Relaxed structures from a DFT study of the ligand transfer F* + SiHCl(CH3)2 → Cl* + SiHF(CH3)2, which hands Cl to a top Al atom (originally bonded to 2 O and 2 F) on fluorinated α-Al2O3(0001), with 10.2 F per nm²

They can include metastable forms and reference structures, such as a clean host or a free molecule. Learned potentials proposed many of the starting structures, and made any amorphous part.

A molecule (2 C, 1 Cl, 7 H and 1 Si atoms), relaxed in r2SCAN+rVV10:
11
pbc="F F F"
Si 0.044 -0.545 0.404
H 0.665 -0.786 1.729
Cl -0.811 -2.343 -0.17
C -1.3 0.727 0.535
H -1.786 0.877 -0.431
H -2.061 0.424 1.254
H -0.888 1.685 0.86
C 1.333 -0.084 -0.849
H 1.822 0.85 -0.566
H 2.098 -0.857 -0.93
H 0.883 0.052 -1.834

A slab (56 Al, 2 C, 1 Cl, 28 F, 7 H, 70 O and 1 Si atoms), relaxed in r2SCAN+rVV10 with the first 42 atoms held:
165
Lattice="12.5758 0 0 -6.2879 10.891 0 0 0 27.5" pbc="T T F"
F 8.126 1.446 6.001
F 3.639 3.002 6.001
F -0.848 4.56 6
F 7.23 6.113 6.001
F 2.74 7.672 6
F -1.755 9.225 6
F 6.331 10.783 6
Al 0.031 0.167 7.603
Al 8.114 1.724 7.604
Al 3.624 3.28 7.603
Al -0.867 4.836 7.604
Al 7.217 6.391 7.604
Al 2.726 7.947 7.604
Al -1.766 9.503 7.603
F 8.436 0.029 8.319
F 3.944 1.584 8.319
F -0.547 3.14 8.318
F 7.538 4.697 8.318
F 3.046 6.253 8.318
F -1.445 7.808 8.318
F 6.639 9.364 8.318
O 11.106 0.622 8.385
O 1.325 1.072 8.357
O 6.614 2.178 8.385
O 9.409 2.628 8.357
O 2.123 3.734 8.385
O 4.918 4.184 8.357
O -2.368 5.29 8.385
O 0.427 5.74 8.357
O 5.716 6.846 8.385
O -4.065 7.295 8.357
O 1.225 8.402 8.385
O 4.02 8.852 8.357
O -3.267 9.957 8.384
O -0.472 10.407 8.357
Al 5.508 1.033 9.221
Al 1.017 2.589 9.221
Al 9.102 4.145 9.221
Al 4.61 5.701 9.221
Al 0.118 7.257 9.221
Al -4.372 8.813 9.221
Al 3.712 10.369 9.221
Al 2.664 0.47 9.543
Al 10.745 2.025 9.545
Al 6.256 3.581 9.542
Al 1.765 5.137 9.54
Al -2.728 6.693 9.543
Al 5.359 8.25 9.541
Al 0.865 9.806 9.543
O 4.291 0.105 10.469
O 6.814 0.521 10.489
O 9.607 0.899 10.473
O -0.203 1.664 10.47
O 2.32 2.083 10.484
O 5.12 2.454 10.462
O 7.883 3.223 10.468
O 10.406 3.636 10.488
O 0.626 4.012 10.465
O 3.388 4.782 10.458
O 5.918 5.197 10.482
O 8.712 5.567 10.469
O -1.101 6.334 10.468
O 1.422 6.75 10.487
O 4.222 7.127 10.466
O 6.986 7.89 10.469
O -3.068 8.306 10.491
O -0.27 8.679 10.468
O 2.492 9.446 10.47
O 5.017 9.861 10.489
O -4.76 10.235 10.469
Al 0.016 0.009 11.295
Al 8.092 1.568 11.304
Al 3.61 3.126 11.29
Al -0.884 4.676 11.291
Al 7.201 6.231 11.297
Al 2.709 7.79 11.292
Al -1.779 9.344 11.298
Al 5.375 1.031 11.825
Al 0.889 2.584 11.819
Al 8.961 4.138 11.826
Al 4.48 5.702 11.812
Al -0.012 7.254 11.82
Al -4.502 8.81 11.822
Al 3.575 10.367 11.823
O 11.151 0.512 12.634
O 3.853 1.692 12.625
O 6.675 2.063 12.615
O 2.17 3.626 12.626
O 4.69 4.057 12.618
O -2.323 5.179 12.629
O 0.204 5.595 12.648
O 2.969 6.366 12.642
O 5.766 6.741 12.627
O 1.273 8.296 12.629
O -3.218 9.852 12.64
O 8.355 0.135 12.673
O 1.103 0.928 12.653
O 9.189 2.481 12.656
O -0.624 3.249 12.651
O 7.451 4.802 12.66
O 8.291 7.152 12.653
O -1.525 7.92 12.65
O 3.798 8.712 12.654
O 6.562 9.474 12.655
O -0.693 10.265 12.663
Al 2.744 0.579 13.583
Al 10.813 2.125 13.574
Al 6.293 3.665 13.599
Al 1.84 5.232 13.565
Al -2.658 6.795 13.574
Al 5.426 8.346 13.578
Al 0.925 9.907 13.597
Al 12.466 0.007 13.887
Al 7.947 1.56 13.904
Al 3.497 3.116 13.883
Al -1.014 4.668 13.883
Al 7.067 6.223 13.889
Al 2.58 7.782 13.88
Al -1.911 9.349 13.897
F 5.08 2.61 14.638
O 2.374 1.981 14.729
O 10.458 3.529 14.736
O 5.96 5.098 14.742
O 1.481 6.634 14.72
O -3.013 8.199 14.74
O 5.07 9.755 14.739
O 6.849 0.425 14.777
F 9.527 1.004 14.833
O -0.424 1.519 14.764
O 7.668 3.08 14.766
F 0.548 4.122 14.812
O 3.17 4.632 14.754
F 8.635 5.681 14.819
O -1.327 6.18 14.758
F 4.145 7.236 14.8
O 6.767 7.744 14.762
F -0.337 8.746 14.796
O 2.266 9.288 14.772
F -4.841 10.346 14.818
O -2.21 10.864 14.783
Al 0.875 2.43 15.505
Al 8.956 3.987 15.506
Al 4.457 5.532 15.517
Al -0.017 7.056 15.506
Al -4.518 8.653 15.508
Al 3.564 10.201 15.496
Al 5.366 0.781 15.695
F 5.149 1.879 16.922
F 0.845 2.656 17.121
F 8.95 4.208 17.125
F 4.421 5.841 17.119
F 0.028 7.129 17.138
F -4.516 8.904 17.122
F 3.518 10.405 17.122
Cl -0.722 10.003 17.397
H 8.26 1.173 17.793
H 6.961 2.222 18.419
C 7.607 1.376 18.642
H 2.167 9.127 18.873
Si 0.367 10.765 19.123
H 8.258 1.645 19.48
C 1.381 9.304 19.609
H 0.773 8.404 19.696
H 5.546 0.158 20.056
H 1.858 9.495 20.574

A slab (56 Al, 2 C, 1 Cl, 28 F, 7 H, 70 O and 1 Si atoms), relaxed in r2SCAN+rVV10 with the first 42 atoms held:
165
Lattice="12.5758 0 0 -6.2879 10.891 0 0 0 27.5" pbc="T T F"
F 8.126 1.446 6.001
F 3.639 3.002 6.001
F -0.848 4.56 6
F 7.23 6.113 6.001
F 2.74 7.672 6
F -1.755 9.225 6
F 6.331 10.783 6
Al 0.031 0.167 7.603
Al 8.114 1.724 7.604
Al 3.624 3.28 7.603
Al -0.867 4.836 7.604
Al 7.217 6.391 7.604
Al 2.726 7.947 7.604
Al -1.766 9.503 7.603
F 8.436 0.029 8.319
F 3.944 1.584 8.319
F -0.547 3.14 8.318
F 7.538 4.697 8.318
F 3.046 6.253 8.318
F -1.445 7.808 8.318
F 6.639 9.364 8.318
O 11.106 0.622 8.385
O 1.325 1.072 8.357
O 6.614 2.178 8.385
O 9.409 2.628 8.357
O 2.123 3.734 8.385
O 4.918 4.184 8.357
O -2.368 5.29 8.385
O 0.427 5.74 8.357
O 5.716 6.846 8.385
O -4.065 7.295 8.357
O 1.225 8.402 8.385
O 4.02 8.852 8.357
O -3.267 9.957 8.384
O -0.472 10.407 8.357
Al 5.508 1.033 9.221
Al 1.017 2.589 9.221
Al 9.102 4.145 9.221
Al 4.61 5.701 9.221
Al 0.118 7.257 9.221
Al -4.372 8.813 9.221
Al 3.712 10.369 9.221
Al 2.664 0.471 9.542
Al 10.745 2.025 9.544
Al 6.256 3.581 9.542
Al 1.765 5.138 9.54
Al -2.728 6.693 9.543
Al 5.359 8.249 9.541
Al 0.866 9.806 9.543
O 4.291 0.106 10.469
O 6.814 0.522 10.49
O 9.607 0.898 10.472
O -0.203 1.665 10.469
O 2.32 2.084 10.483
O 5.121 2.454 10.463
O 7.882 3.221 10.469
O 10.406 3.636 10.486
O 0.626 4.012 10.466
O 3.388 4.782 10.459
O 5.917 5.196 10.483
O 8.711 5.567 10.469
O -1.101 6.335 10.468
O 1.422 6.751 10.489
O 4.222 7.126 10.467
O 6.986 7.89 10.469
O -3.067 8.306 10.491
O -0.269 8.68 10.47
O 2.493 9.445 10.471
O 5.017 9.861 10.488
O -4.76 10.236 10.468
Al 0.016 0.009 11.292
Al 8.093 1.567 11.305
Al 3.61 3.125 11.289
Al -0.886 4.677 11.29
Al 7.2 6.231 11.296
Al 2.711 7.79 11.294
Al -1.779 9.344 11.298
Al 5.374 1.03 11.826
Al 0.887 2.586 11.818
Al 8.959 4.138 11.825
Al 4.48 5.7 11.814
Al -0.01 7.255 11.82
Al -4.5 8.81 11.82
Al 3.576 10.367 11.822
O 11.153 0.512 12.631
O 3.851 1.696 12.623
O 6.67 2.058 12.625
O 2.168 3.629 12.626
O 4.689 4.056 12.623
O -2.325 5.18 12.625
O 0.203 5.597 12.649
O 2.969 6.367 12.646
O 5.766 6.74 12.626
O 1.276 8.296 12.636
O -3.216 9.853 12.637
O 8.355 0.133 12.672
O 1.103 0.929 12.651
O 9.186 2.481 12.652
O -0.627 3.249 12.65
O 7.449 4.8 12.66
O 8.291 7.152 12.652
O -1.522 7.922 12.65
O 3.801 8.711 12.653
O 6.566 9.475 12.651
O -0.691 10.265 12.664
Al 2.742 0.583 13.577
Al 10.808 2.124 13.574
Al 6.292 3.662 13.604
Al 1.837 5.235 13.568
Al -2.659 6.797 13.569
Al 5.43 8.347 13.574
Al 0.932 9.901 13.598
Al 12.469 0.009 13.884
Al 7.945 1.554 13.907
Al 3.493 3.118 13.882
Al -1.019 4.667 13.88
Al 7.067 6.219 13.889
Al 2.587 7.783 13.888
Al -1.908 9.356 13.897
O 2.37 1.984 14.727
F 5.064 2.605 14.658
O 10.454 3.53 14.733
O 5.96 5.096 14.743
O 1.479 6.64 14.729
O -3.011 8.204 14.736
O 5.079 9.754 14.732
O 6.858 0.403 14.787
F 9.532 1.012 14.813
O -0.424 1.521 14.761
O 7.666 3.076 14.765
F 0.544 4.127 14.811
O 3.167 4.634 14.757
F 8.633 5.68 14.817
O -1.333 6.18 14.752
F 4.149 7.234 14.802
O 6.769 7.742 14.76
F -0.329 8.749 14.798
O 2.286 9.294 14.778
F -4.837 10.347 14.817
O -2.211 10.882 14.77
Al 0.87 2.435 15.503
Al 8.951 3.986 15.508
Al 4.458 5.531 15.519
Al -0.028 7.057 15.5
Al -4.516 8.651 15.505
Al 3.584 10.217 15.499
Al 5.375 0.776 15.689
F 5.413 1.859 16.94
F 0.858 2.672 17.117
F 8.946 4.217 17.125
F 4.419 5.839 17.122
F -0.032 7.109 17.137
F -4.508 8.887 17.121
F 3.623 10.519 17.108
Cl -1.151 9.948 17.41
H 1.577 9.116 17.553
H 7.695 1.222 18.025
Si 0.703 9.794 18.523
C 7.523 0.623 18.918
H 8.466 0.572 19.469
H 6.781 1.138 19.529
H -0.146 7.789 19.643
C 0.264 8.743 19.971
H 1.166 8.545 20.557
H -0.459 9.242 20.618

A slab (56 Al, 2 C, 1 Cl, 28 F, 7 H, 70 O and 1 Si atoms), relaxed in r2SCAN+rVV10 with the first 42 atoms held:
165
Lattice="12.5758 0 0 -6.2879 10.891 0 0 0 27.5" pbc="T T F"
F 8.126 1.446 6.001
F 3.639 3.002 6.001
F -0.848 4.56 6
F 7.23 6.113 6.001
F 2.74 7.672 6
F -1.755 9.225 6
F 6.331 10.783 6
Al 0.031 0.167 7.603
Al 8.114 1.724 7.604
Al 3.624 3.28 7.603
Al -0.867 4.836 7.604
Al 7.217 6.391 7.604
Al 2.726 7.947 7.604
Al -1.766 9.503 7.603
F 8.436 0.029 8.319
F 3.944 1.584 8.319
F -0.547 3.14 8.318
F 7.538 4.697 8.318
F 3.046 6.253 8.318
F -1.445 7.808 8.318
F 6.639 9.364 8.318
O 11.106 0.622 8.385
O 1.325 1.072 8.357
O 6.614 2.178 8.385
O 9.409 2.628 8.357
O 2.123 3.734 8.385
O 4.918 4.184 8.357
O -2.368 5.29 8.385
O 0.427 5.74 8.357
O 5.716 6.846 8.385
O -4.065 7.295 8.357
O 1.225 8.402 8.385
O 4.02 8.852 8.357
O -3.267 9.957 8.384
O -0.472 10.407 8.357
Al 5.508 1.033 9.221
Al 1.017 2.589 9.221
Al 9.102 4.145 9.221
Al 4.61 5.701 9.221
Al 0.118 7.257 9.221
Al -4.372 8.813 9.221
Al 3.712 10.369 9.221
Al 2.664 0.471 9.542
Al 10.745 2.025 9.544
Al 6.256 3.581 9.542
Al 1.765 5.138 9.54
Al -2.728 6.693 9.542
Al 5.359 8.249 9.541
Al 0.866 9.806 9.543
O 4.291 0.106 10.469
O 6.814 0.522 10.49
O 9.607 0.898 10.473
O -0.204 1.665 10.469
O 2.32 2.084 10.483
O 5.121 2.454 10.463
O 7.882 3.221 10.469
O 10.406 3.636 10.487
O 0.626 4.012 10.466
O 3.387 4.782 10.459
O 5.917 5.196 10.483
O 8.711 5.567 10.468
O -1.101 6.335 10.467
O 1.422 6.751 10.49
O 4.222 7.126 10.467
O 6.986 7.89 10.469
O -3.067 8.306 10.49
O -0.269 8.68 10.469
O 2.493 9.446 10.471
O 5.017 9.861 10.488
O -4.76 10.236 10.468
Al 0.016 0.009 11.293
Al 8.093 1.567 11.305
Al 3.61 3.125 11.289
Al -0.886 4.677 11.29
Al 7.2 6.231 11.296
Al 2.711 7.79 11.294
Al -1.779 9.344 11.298
Al 5.374 1.03 11.825
Al 0.887 2.587 11.819
Al 8.959 4.137 11.825
Al 4.48 5.701 11.814
Al -0.01 7.255 11.82
Al -4.501 8.81 11.82
Al 3.576 10.367 11.823
O 11.153 0.512 12.632
O 3.852 1.696 12.622
O 6.67 2.058 12.624
O 2.168 3.629 12.627
O 4.689 4.056 12.623
O -2.325 5.18 12.625
O 0.203 5.597 12.65
O 2.969 6.366 12.646
O 5.766 6.74 12.627
O -1.523 7.922 12.65
O 1.276 8.296 12.635
O -3.217 9.853 12.637
O 8.354 0.133 12.672
O 1.103 0.929 12.651
O 9.186 2.481 12.652
O -0.627 3.249 12.651
O 7.45 4.8 12.66
O 8.291 7.152 12.651
O 3.8 8.711 12.653
O 6.566 9.475 12.652
O -0.691 10.265 12.664
Al 2.742 0.584 13.576
Al 10.808 2.124 13.575
Al 6.293 3.662 13.604
Al 1.837 5.235 13.569
Al -2.66 6.797 13.569
Al 5.43 8.347 13.575
Al 0.932 9.901 13.599
Al 12.469 0.009 13.885
Al 7.945 1.554 13.907
Al 3.494 3.119 13.882
Al -1.019 4.667 13.881
Al 7.067 6.22 13.888
Al 2.587 7.783 13.888
Al -1.909 9.356 13.895
O 2.37 1.984 14.727
F 5.065 2.606 14.656
O 10.453 3.53 14.734
O 5.961 5.096 14.742
O 1.479 6.639 14.729
O -3.01 8.204 14.736
O 5.078 9.753 14.733
O 6.858 0.404 14.788
F 9.532 1.012 14.813
O -0.424 1.521 14.762
O 7.666 3.076 14.765
F 0.544 4.127 14.812
O 3.168 4.634 14.757
F 8.633 5.681 14.815
O -1.332 6.18 14.752
F 4.149 7.234 14.803
O 6.769 7.742 14.76
F -0.328 8.749 14.796
O 2.284 9.293 14.78
F -4.838 10.346 14.82
O -2.212 10.882 14.769
Al 0.871 2.434 15.503
Al 8.951 3.987 15.508
Al 4.459 5.531 15.519
Al -0.028 7.057 15.501
Al -4.516 8.65 15.506
Al 3.583 10.217 15.499
Al 5.374 0.774 15.69
F 5.401 1.859 16.939
F 0.859 2.67 17.118
F 8.941 4.221 17.124
F 4.427 5.84 17.121
F -0.03 7.113 17.137
F -4.505 8.887 17.122
F 3.617 10.52 17.108
Cl -1.144 9.946 17.402
H 1.584 9.11 17.599
H 7.721 1.222 17.991
Si 0.698 9.815 18.538
C 7.514 0.652 18.897
H 8.438 0.615 19.48
H 6.755 1.191 19.465
H -0.151 7.827 19.686
C 0.229 8.799 20.002
H 1.109 8.636 20.628
H -0.529 9.301 20.604

A molecule (2 C, 1 F, 7 H and 1 Si atoms), relaxed in r2SCAN+rVV10:
11
pbc="F F F"
F 0.583 -0.945 -1.746
Si 0.313 -0.591 -0.203
H 0.846 -1.728 0.59
C -1.517 -0.428 0.038
H -1.921 0.388 -0.564
H -2.034 -1.346 -0.247
H -1.752 -0.222 1.084
C 1.227 0.971 0.197
H 1.101 1.234 1.249
H 2.295 0.862 0.006
H 0.859 1.805 -0.403
